Relaxed surfaces of Ta3Re2 (I4/mmm)

Miller indices refer to the conventional cell with roughly a = 3.2 Å, c = 16.1 Å. A slab's termination, or an adsorbate's site, needn't be the most stable one. Unless it was free, the lattice is the bulk crystal's, which may come from another functional.

A (110) slab (12 Re and 18 Ta atoms), relaxed in r2SCAN:
30
Lattice="4.5189 0 0 -2.2594 8.094 0 0 0 26.1971" pbc="T T F"
Ta 0 0 7.485
Ta 0 3.098 7.477
Ta 2.259 4.996 7.477
Re 2.259 1.616 7.582
Re 0 6.478 7.582
Ta 2.259 0 9.71
Re 0 1.606 9.713
Ta 2.259 3.174 9.694
Ta 0 4.92 9.694
Re 2.259 6.488 9.713
Ta 0 0 11.979
Re 2.259 1.601 11.974
Ta 0 3.17 11.973
Ta 2.259 4.924 11.973
Re 0 6.493 11.974
Ta 2.259 0 14.218
Re 0 1.601 14.223
Ta 2.259 3.17 14.224
Ta 0 4.924 14.224
Re 2.259 6.493 14.223
Ta 0 0 16.487
Re 2.259 1.606 16.484
Ta 0 3.174 16.503
Ta 2.259 4.92 16.503
Re 0 6.488 16.484
Re 0 1.616 18.616
Re 2.259 6.478 18.616
Ta 2.259 0 18.712
Ta 2.259 3.098 18.721
Ta 0 4.996 18.721

A (105) slab (12 Re and 18 Ta atoms), relaxed in r2SCAN:
30
Lattice="3.1953 0 0 -1.5977 11.3721 0 0 0 26.3768" pbc="T T F"
Ta 0 2.224 7.462
Ta 1.598 9.147 7.543
Re 1.598 0.058 7.641
Ta 1.598 4.69 7.562
Re 0 6.911 7.665
Ta 0 0.028 9.74
Ta 1.598 2.413 9.805
Re 0 4.621 9.772
Ta 1.598 6.894 9.775
Re 0 9.165 9.786
Re 0 6.9 12.047
Ta 1.598 9.135 12.009
Ta 1.598 0.151 12.107
Re 0 2.383 12.058
Ta 1.598 4.641 12.055
Re 0 0.133 14.33
Ta 1.598 2.392 14.321
Re 0 4.649 14.319
Ta 1.598 6.882 14.27
Ta 0 9.27 14.368
Ta 1.598 0.138 16.602
Re 0 2.412 16.605
Ta 1.598 4.619 16.572
Ta 0 7.004 16.637
Re 1.598 9.239 16.591
Re 0 0.122 18.712
Re 1.598 6.974 18.736
Ta 1.598 2.342 18.815
Ta 0 9.257 18.834
Ta 0 4.809 18.915

A (001) slab (4 Re and 6 Ta atoms), relaxed in r2SCAN:
10
Lattice="3.1953 0 0 0 3.1953 0 0 0 29.3187" pbc="T T F"
Ta 0 0 7.548
Re 1.598 1.598 8.99
Ta 0 0 10.615
Re 1.598 1.598 12.213
Ta 0 0 13.776
Ta 1.598 1.598 15.543
Re 0 0 17.106
Ta 1.598 1.598 18.704
Re 0 0 20.329
Ta 1.598 1.598 21.77

A (107) slab (12 Re and 18 Ta atoms), relaxed in r2SCAN:
30
Lattice="3.1953 0 0 -1.5977 13.8053 0 0 0 25.6438" pbc="T T F"
Ta 0 7.821 7.583
Re 1.598 9.846 7.955
Ta 0 12.08 8.187
Re 0 0.503 8.633
Ta 1.598 2.64 8.786
Ta 0 5.044 9.293
Re 1.598 7.257 9.656
Ta 0 9.506 10.067
Re 1.598 11.743 10.414
Ta 1.598 0.144 10.71
Ta 0 2.484 11.148
Re 1.598 4.683 11.483
Ta 0 6.907 11.902
Re 1.598 9.127 12.291
Ta 0 11.342 12.594
Ta 1.598 13.679 13.049
Re 1.598 2.09 13.353
Ta 0 4.309 13.742
Re 1.598 6.533 14.161
Ta 0 8.732 14.496
Ta 1.598 11.072 14.934
Re 0 13.279 15.23
Ta 0 1.71 15.577
Re 1.598 3.96 15.988
Ta 0 6.172 16.351
Ta 1.598 8.576 16.858
Re 0 10.713 17.011
Ta 1.598 12.942 17.457
Re 1.598 1.37 17.689
Ta 0 3.395 18.061

A (112) slab (12 Re and 18 Ta atoms), relaxed in r2SCAN:
30
Lattice="4.5189 0 0 0 8.4034 0 0 0 27.4817" pbc="T T F"
Ta 0 4.318 7.599
Re 2.259 5.688 8.042
Ta 0 7.219 8.381
Re 2.259 0.335 8.849
Ta 0 1.799 9.137
Ta 2.259 3.51 9.501
Re 0 5.031 10.057
Ta 2.259 6.576 10.491
Re 0 8.128 10.926
Ta 2.259 1.235 11.313
Ta 0 2.923 11.79
Re 2.259 4.426 12.215
Ta 0 5.973 12.673
Re 2.259 7.522 13.097
Ta 0 0.62 13.515
Ta 2.259 2.316 13.967
Re 0 3.817 14.385
Ta 2.259 5.366 14.809
Re 0 6.914 15.266
Ta 2.259 0.013 15.691
Ta 0 1.701 16.168
Re 2.259 3.211 16.556
Ta 0 4.764 16.991
Re 2.259 6.309 17.424
Ta 0 7.829 17.98
Ta 2.259 1.137 18.345
Re 0 2.601 18.632
Ta 2.259 4.12 19.101
Re 0 5.652 19.439
Ta 2.259 7.022 19.883
